Relaxed surfaces of SrBa3In4O10 (P42/mmc)

Miller indices refer to the conventional cell with roughly a = 8.3 Å, c = 8.2 Å. A slab's termination, or an adsorbate's site, needn't be the most stable one. Unless it was free, the lattice is the bulk crystal's, which may come from another functional.

A (102) slab (18 Ba, 24 In, 60 O and 6 Sr atoms), relaxed in r2SCAN with the first 42 atoms held:
108
Lattice="8.1928 0 0 0 18.4799 0 0 0 27.3493" pbc="T T F"
Ba 0 8.523 11.688
Ba 4.096 8.571 11.78
O 1.52 13.191 11.78
O 6.673 13.191 11.78
Ba 4.096 17.811 11.78
Ba 0 17.859 11.873
O 0 2.604 12.483
O 4.096 2.585 12.493
In 2.033 2.142 12.724
In 6.159 2.142 12.724
In 2.04 11.388 12.721
In 6.153 11.388 12.721
O 1.918 6.64 12.788
O 6.275 6.64 12.788
O 4.096 11.261 12.787
O 1.918 15.88 12.788
O 6.275 15.88 12.788
Ba 4.096 14.131 13.583
O 2.177 0.319 13.675
O 6.016 0.319 13.675
Sr 0 4.939 13.675
O 1.541 9.559 13.675
O 6.651 9.559 13.675
Sr 0 14.179 13.675
Ba 4.096 4.987 13.767
O 1.918 3.238 14.562
O 6.275 3.238 14.562
In 2.04 7.73 14.629
In 6.153 7.73 14.629
O 4.096 7.857 14.562
O 1.918 12.478 14.562
O 6.275 12.478 14.562
In 2.033 16.976 14.625
In 6.159 16.976 14.625
O 0 16.515 14.866
O 4.096 16.534 14.856
Ba 0 1.259 15.477
Ba 4.096 1.307 15.569
O 1.52 5.927 15.569
O 6.673 5.927 15.569
Ba 4.096 10.547 15.569
Ba 0 10.595 15.661
Ba 8.192 15.492 8.086
O 0 0.613 8.357
Ba 4.096 6.163 8.377
O 0 9.924 8.52
O 4.096 9.994 8.572
O 4.096 0.304 8.846
In 2.024 9.492 8.983
In 6.169 9.491 8.983
O 1.645 13.909 9.029
O 6.545 13.907 9.03
In 1.96 0.141 9.051
In 6.232 0.142 9.051
O 2.163 4.437 9.218
O 6.03 4.437 9.218
O 2.317 7.61 9.706
O 5.876 7.61 9.706
Ba 4.098 12.481 9.731
Sr 0 3.163 9.834
Ba 4.096 2.893 9.87
O 1.551 16.816 9.91
O 6.64 16.817 9.911
Sr 0 12.25 9.969
O 1.938 1.318 10.746
O 6.254 1.319 10.746
In 1.984 5.805 10.799
In 6.209 5.805 10.799
O 1.859 10.477 10.79
O 6.333 10.478 10.789
In 2.061 14.97 10.807
In 6.132 14.97 10.807
O 4.096 14.886 10.954
O 0 5.302 11.145
O 4.096 5.615 11.064
O 0 13.817 16.204
O 4.096 13.504 16.286
O 4.096 4.232 16.395
In 2.061 4.148 16.542
In 6.132 4.148 16.543
O 1.86 8.64 16.56
O 6.334 8.641 16.559
In 1.984 13.313 16.55
In 6.209 13.313 16.55
O 1.939 17.8 16.604
O 6.254 17.801 16.604
O 1.553 2.301 17.438
O 6.642 2.302 17.439
Sr 0 6.868 17.38
Sr 0 15.955 17.515
Ba 4.097 16.225 17.48
Ba 4.094 6.638 17.618
O 2.317 11.509 17.643
O 5.876 11.508 17.644
O 2.163 14.681 18.131
O 6.03 14.681 18.131
In 1.96 0.496 18.298
In 6.233 0.497 18.298
O 1.648 5.211 18.319
O 6.547 5.21 18.32
In 2.024 9.627 18.366
In 6.169 9.627 18.366
O 4.097 0.334 18.503
O 4.096 9.125 18.778
O 0 9.194 18.829
O 0 0.025 18.993
Ba 4.096 12.955 18.972
Ba 0.001 3.626 19.263

A (102) slab (18 Ba, 24 In, 60 O and 6 Sr atoms), relaxed in r2SCAN with the first 42 atoms held:
108
Lattice="8.1928 0 0 0 18.4799 0 0 0 27.1652" pbc="T T F"
Ba 0 8.523 11.596
Ba 4.096 8.571 11.688
O 1.52 13.191 11.688
O 6.673 13.191 11.688
Ba 4.096 17.811 11.688
Ba 0 17.859 11.78
O 0 2.604 12.391
O 4.096 2.585 12.401
In 2.033 2.142 12.632
In 6.159 2.142 12.632
In 2.04 11.388 12.629
In 6.153 11.388 12.629
O 1.918 6.64 12.696
O 6.275 6.64 12.696
O 4.096 11.261 12.695
O 1.918 15.88 12.696
O 6.275 15.88 12.696
Ba 4.096 14.131 13.49
O 2.177 0.319 13.583
O 6.016 0.319 13.583
Sr 0 4.939 13.583
O 1.541 9.559 13.583
O 6.651 9.559 13.583
Sr 0 14.179 13.583
Ba 4.096 4.987 13.675
O 1.918 3.238 14.47
O 6.275 3.238 14.47
In 2.04 7.73 14.536
In 6.153 7.73 14.536
O 4.096 7.857 14.47
O 1.918 12.478 14.47
O 6.275 12.478 14.47
In 2.033 16.976 14.533
In 6.159 16.976 14.533
O 0 16.515 14.774
O 4.096 16.534 14.764
Ba 0 1.259 15.385
Ba 4.096 1.307 15.477
O 1.52 5.927 15.477
O 6.673 5.927 15.477
Ba 4.096 10.547 15.477
Ba 0 10.595 15.569
Ba 0 6.042 8.167
O 0 10.063 8.326
Ba 4.096 15.602 8.27
O 0 0.759 8.428
O 4.096 0.094 8.498
O 4.096 9.844 8.722
In 1.983 9.486 8.895
In 6.21 9.486 8.895
O 2.187 13.9 8.947
O 6.006 13.9 8.947
In 1.966 0.204 8.95
In 6.226 0.204 8.95
O 1.844 4.448 9.089
O 6.349 4.448 9.089
O 1.722 7.575 9.539
O 6.471 7.575 9.539
Ba 4.096 3.189 9.613
Sr 0 12.404 9.699
Sr 0 2.972 9.918
Ba 4.096 12.289 9.903
O 1.892 16.929 9.959
O 6.301 16.929 9.959
O 2.045 1.436 10.608
O 6.148 1.436 10.608
In 2.05 5.819 10.685
In 6.143 5.819 10.685
O 1.849 10.492 10.697
O 6.343 10.492 10.697
In 2.03 14.977 10.742
In 6.163 14.977 10.742
O 4.096 15.087 10.867
O 0 5.4 11
O 4.096 5.564 11.037
O 4.096 13.554 16.128
O 0 13.718 16.165
O 4.096 4.032 16.298
In 2.03 4.141 16.423
In 6.163 4.141 16.423
O 1.849 8.627 16.468
O 6.344 8.627 16.468
In 2.05 13.299 16.48
In 6.143 13.299 16.48
O 2.045 17.682 16.557
O 6.148 17.682 16.557
O 1.892 2.189 17.206
O 6.301 2.189 17.206
Sr 0 16.147 17.247
Ba 4.097 6.829 17.262
Sr 0 6.714 17.466
O 1.722 11.543 17.627
O 6.471 11.543 17.627
Ba 4.096 15.929 17.552
O 1.844 14.671 18.076
O 6.349 14.671 18.076
In 1.966 0.435 18.215
In 6.226 0.435 18.215
O 2.187 5.219 18.219
O 6.006 5.219 18.219
In 1.983 9.632 18.27
In 6.21 9.632 18.27
O 4.096 9.274 18.443
O 4.096 0.545 18.668
O 0 18.359 18.737
O 0 9.055 18.839
Ba 4.096 3.516 18.895
Ba 0 13.076 18.999

A (001) slab (12 Ba, 16 In, 40 O and 4 Sr atoms), relaxed in r2SCAN with the first 36 atoms held:
72
Lattice="8.1928 0 0 0 8.1928 0 0 0 30.858" pbc="T T F"
Ba 4.096 0 12.173
Sr 0 0 12.276
O 1.918 1.918 12.276
O 6.275 1.918 12.276
Ba 4.096 4.096 12.276
O 1.918 6.275 12.276
O 6.275 6.275 12.276
Ba 0 4.096 12.38
O 0 1.52 14.413
O 4.096 1.541 14.413
In 2.033 2.04 14.413
In 6.159 2.04 14.413
O 2.177 4.096 14.413
O 6.016 4.096 14.413
In 2.033 6.153 14.413
In 6.159 6.153 14.413
O 0 6.673 14.413
O 4.096 6.651 14.413
Ba 0 4.096 16.445
Sr 0 0 16.549
O 1.918 1.918 16.549
O 6.275 1.918 16.549
Ba 4.096 4.096 16.549
O 1.918 6.275 16.549
O 6.275 6.275 16.549
Ba 4.096 0 16.653
O 1.52 0 18.685
O 6.673 0 18.685
In 2.04 2.033 18.685
In 6.153 2.033 18.685
O 4.096 2.177 18.685
O 1.541 4.096 18.685
O 6.651 4.096 18.685
O 4.096 6.016 18.685
In 2.04 6.159 18.685
In 6.153 6.159 18.685
Ba 0 4.096 7.945
O 1.849 2.007 8.008
O 6.344 2.007 8.008
O 1.849 6.186 8.008
O 6.344 6.186 8.008
Sr 0 0 8.124
Ba 4.096 0 8.172
Ba 4.096 4.096 8.254
O 1.49 0 10.136
O 6.703 0 10.136
In 2.004 2.027 10.121
In 6.188 2.027 10.121
O 4.096 2.064 10.067
O 4.096 6.129 10.067
In 2.004 6.166 10.121
In 6.188 6.166 10.121
O 1.6 4.096 10.2
O 6.593 4.096 10.2
Ba 4.096 0 20.726
Sr 0 0 20.843
O 1.879 1.861 20.819
O 6.314 1.861 20.819
O 1.879 6.332 20.819
O 6.314 6.332 20.819
Ba 4.096 4.096 20.865
Ba 0 4.096 20.974
O 2.132 4.096 22.799
O 6.061 4.096 22.799
O 4.096 1.626 22.874
In 2.033 2.087 22.908
In 6.16 2.087 22.908
In 2.033 6.106 22.908
In 6.16 6.106 22.908
O 4.096 6.567 22.874
O 0 1.608 23.048
O 0 6.585 23.048

A (001) slab (24 Ba, 32 In, 80 O and 8 Sr atoms), relaxed in r2SCAN:
144
Lattice="8.1928 0 0 0 16.3856 0 0 0 32.8904" pbc="T T F"
O 0 9.622 7.717
O 0 14.956 7.717
In 2.013 10.255 7.944
In 6.18 10.255 7.944
In 2.013 14.324 7.944
In 6.18 14.324 7.944
O 4.096 9.693 7.951
O 2.121 12.289 8.036
O 6.072 12.289 8.036
O 4.096 14.886 7.951
Ba 0 12.289 9.896
Ba 0 4.096 10.014
O 1.829 10.012 10.006
O 6.364 10.012 10.006
Ba 4.096 12.289 9.991
O 1.829 14.567 10.006
O 6.364 14.567 10.006
Sr 0 0.103 10.064
Ba 4.096 0.092 10.105
O 1.858 2.049 10.086
O 6.334 2.049 10.086
O 1.858 6.144 10.086
O 6.334 6.144 10.086
Sr 0 8.089 10.064
Ba 4.096 8.101 10.105
Ba 4.096 4.096 10.305
O 4.096 10.243 11.987
O 4.096 14.336 11.987
In 2.041 10.218 12.144
In 6.151 10.218 12.144
O 1.585 12.289 12.097
O 6.608 12.289 12.097
In 2.041 14.36 12.144
In 6.151 14.36 12.144
In 2.01 2.024 12.188
In 6.183 2.024 12.188
O 4.096 2.163 12.198
O 4.096 6.03 12.198
In 2.01 6.168 12.188
In 6.183 6.168 12.188
O 1.489 8.215 12.182
O 6.704 8.215 12.182
O 1.489 16.364 12.182
O 6.704 16.364 12.182
O 1.576 4.096 12.323
O 6.617 4.096 12.323
Ba 4.096 0.009 14.2
Ba 4.096 8.184 14.2
O 1.907 1.839 14.335
O 6.286 1.839 14.335
Ba 4.096 4.096 14.323
O 1.907 6.354 14.335
O 6.286 6.354 14.335
Sr 0 8.195 14.311
O 1.973 10.186 14.284
O 6.22 10.186 14.284
Ba 4.096 12.289 14.326
O 1.973 14.393 14.284
O 6.22 14.393 14.284
Sr 0 16.383 14.311
Ba 0 12.289 14.383
Ba 0 4.096 14.457
O 2.192 4.096 16.414
O 6.001 4.096 16.414
O 0 9.733 16.378
O 4.096 9.735 16.434
In 2.039 10.231 16.432
In 6.154 10.231 16.432
In 2.039 14.347 16.432
In 6.154 14.347 16.432
O 0 14.845 16.378
O 4.096 14.843 16.434
O 0 1.54 16.512
O 4.096 1.542 16.456
In 2.039 2.039 16.458
In 6.154 2.039 16.458
In 2.039 6.154 16.458
In 6.154 6.154 16.458
O 0 6.653 16.512
O 4.096 6.65 16.456
O 2.192 12.289 16.476
O 6.001 12.289 16.476
Ba 0 12.289 18.434
Ba 0 4.096 18.508
Sr 0 0.002 18.58
O 1.973 1.993 18.607
O 6.22 1.993 18.607
Ba 4.096 4.096 18.564
O 1.973 6.2 18.607
O 6.22 6.2 18.607
Sr 0 8.19 18.58
O 1.907 10.032 18.555
O 6.286 10.032 18.555
Ba 4.096 12.289 18.567
O 1.907 14.547 18.555
O 6.286 14.547 18.555
Ba 4.096 8.202 18.69
Ba 4.096 16.377 18.69
O 1.576 12.289 20.568
O 6.617 12.289 20.568
O 1.489 0.022 20.709
O 6.704 0.022 20.709
In 2.041 2.025 20.746
In 6.151 2.025 20.746
In 2.041 6.167 20.746
In 6.151 6.167 20.746
O 1.489 8.171 20.709
O 6.704 8.171 20.709
In 2.01 10.217 20.703
In 6.183 10.217 20.703
O 4.096 10.356 20.693
O 4.096 14.223 20.693
In 2.01 14.361 20.703
In 6.183 14.361 20.703
O 1.585 4.096 20.793
O 6.608 4.096 20.793
O 4.096 2.05 20.903
O 4.096 6.143 20.903
Ba 4.096 12.289 22.585
Sr 0 8.296 22.826
Ba 4.096 8.284 22.786
O 1.858 10.241 22.804
O 6.334 10.241 22.804
O 1.858 14.337 22.804
O 6.334 14.337 22.804
Sr 0 16.282 22.826
Ba 4.096 16.294 22.786
O 1.829 1.819 22.884
O 6.364 1.819 22.884
Ba 4.096 4.096 22.899
O 1.829 6.374 22.884
O 6.364 6.374 22.884
Ba 0 12.289 22.876
Ba 0 4.096 22.994
O 4.096 1.5 24.939
In 2.013 2.062 24.946
In 6.18 2.062 24.946
O 2.121 4.096 24.855
O 6.072 4.096 24.855
In 2.013 6.131 24.946
In 6.18 6.131 24.946
O 4.096 6.693 24.939
O 0 1.429 25.173
O 0 6.763 25.173
